Relaxed structures from a DFT study of cyclo[BBB] adsorbed on Mo(321)

They can include metastable forms and reference structures, such as a clean host or a free molecule. Learned potentials proposed many of the starting structures, and made any amorphous part.

A slab (B3Mo66), relaxed in rev-vdW-DF2 with the first 30 atoms held:
69
Lattice="9.9571 0 0 -1.9914 11.1768 0 0 0 22.5" pbc="T T F"
Mo 0 0 6
Mo 7.966 1.863 6
Mo 5.974 3.726 6
Mo 3.983 5.588 6
Mo 1.991 7.451 6
Mo 0 9.314 6
Mo 2.987 0.532 6.841
Mo 0.996 2.395 6.841
Mo 8.961 4.258 6.841
Mo 6.97 6.121 6.841
Mo 4.978 7.983 6.841
Mo 2.987 9.846 6.841
Mo 5.974 1.065 7.683
Mo 3.983 2.927 7.683
Mo 1.991 4.79 7.683
Mo 0 6.653 7.683
Mo 7.966 8.516 7.683
Mo 5.974 10.379 7.683
Mo 8.961 1.597 8.525
Mo 6.97 3.46 8.525
Mo 4.978 5.322 8.525
Mo 2.987 7.185 8.525
Mo 0.996 9.048 8.525
Mo -0.996 10.911 8.525
Mo 3.983 0.266 9.366
Mo 1.991 2.129 9.366
Mo 0 3.992 9.366
Mo 7.966 5.854 9.366
Mo 5.974 7.717 9.366
Mo 3.983 9.58 9.366
Mo 6.991 0.784 10.204
Mo 4.981 2.662 10.186
Mo 3.004 4.52 10.212
Mo 1.022 6.387 10.216
Mo -0.978 8.245 10.211
Mo 6.986 10.107 10.223
Mo 0.031 1.315 11.074
Mo 8.018 3.187 11.063
Mo 6.007 5.019 11.072
Mo 4.029 6.883 11.08
Mo 2.03 8.754 11.072
Mo 0.031 10.62 11.073
Mo 3.004 1.868 11.881
Mo 1.062 3.728 11.888
Mo -0.94 5.582 11.896
Mo 7.01 7.424 11.919
Mo 5.01 9.283 11.914
Mo 2.985 11.133 11.918
Mo 6.032 2.291 12.617
Mo 8.005 0.499 12.793
Mo 4.037 4.229 12.835
Mo 2.032 6.121 12.777
Mo 0.015 7.983 12.767
Mo 7.972 9.84 12.775
Mo 0.967 1.079 13.49
Mo 8.961 2.955 13.519
Mo 4.958 6.712 13.518
Mo 2.953 8.503 13.504
Mo 0.946 10.371 13.49
Mo 6.939 4.816 13.575
Mo -0.018 5.323 14.216
Mo 7.958 7.186 14.233
Mo 5.939 9.021 14.247
Mo 3.925 10.884 14.241
Mo 3.85 1.683 14.29
Mo 1.905 3.461 14.256
B 5.423 3.393 14.564
B 7.077 2.858 14.669
B 5.858 1.809 15.04

A slab (B3Mo66), relaxed in rev-vdW-DF2 with the first 30 atoms held:
69
Lattice="9.9571 0 0 -1.9914 11.1768 0 0 0 22.5" pbc="T T F"
Mo 0 0 6
Mo 7.966 1.863 6
Mo 5.974 3.726 6
Mo 3.983 5.588 6
Mo 1.991 7.451 6
Mo 0 9.314 6
Mo 2.987 0.532 6.841
Mo 0.996 2.395 6.841
Mo 8.961 4.258 6.841
Mo 6.97 6.121 6.841
Mo 4.978 7.983 6.841
Mo 2.987 9.846 6.841
Mo 5.974 1.065 7.683
Mo 3.983 2.927 7.683
Mo 1.991 4.79 7.683
Mo 0 6.653 7.683
Mo 7.966 8.516 7.683
Mo 5.974 10.379 7.683
Mo 8.961 1.597 8.525
Mo 6.97 3.46 8.525
Mo 4.978 5.322 8.525
Mo 2.987 7.185 8.525
Mo 0.996 9.048 8.525
Mo -0.996 10.911 8.525
Mo 3.983 0.266 9.366
Mo 1.991 2.129 9.366
Mo 0 3.992 9.366
Mo 7.966 5.854 9.366
Mo 5.974 7.717 9.366
Mo 3.983 9.58 9.366
Mo 6.994 0.785 10.191
Mo 4.986 2.662 10.224
Mo 3.001 4.51 10.204
Mo 1.014 6.377 10.234
Mo -0.972 8.247 10.209
Mo 6.991 10.107 10.206
Mo 0.045 1.31 11.063
Mo 8.008 3.185 11.064
Mo 6.01 5.029 11.085
Mo 4.009 6.888 11.067
Mo 2.036 8.755 11.064
Mo 0.043 10.621 11.077
Mo 3.014 1.847 11.918
Mo 1.02 3.722 11.892
Mo -0.951 5.579 11.894
Mo 7.013 7.424 11.911
Mo 5.021 9.303 11.896
Mo 3.019 11.136 11.905
Mo 6.078 2.299 12.73
Mo 8.02 0.509 12.759
Mo 3.973 4.266 12.777
Mo 2.005 6.106 12.761
Mo 0.019 8.005 12.778
Mo 7.987 9.838 12.758
Mo 0.992 1.082 13.499
Mo 8.948 2.933 13.48
Mo 2.967 8.535 13.491
Mo 0.947 10.354 13.5
Mo 6.888 4.771 13.582
Mo 4.96 6.758 13.551
Mo 4.026 1.629 14.244
Mo -0.068 5.303 14.217
Mo 7.951 7.185 14.218
Mo 5.976 9.088 14.23
Mo 3.957 10.872 14.235
Mo 1.839 3.457 14.316
B 5.446 3.347 14.596
B 4.987 4.938 14.793
B 3.898 3.677 15.098
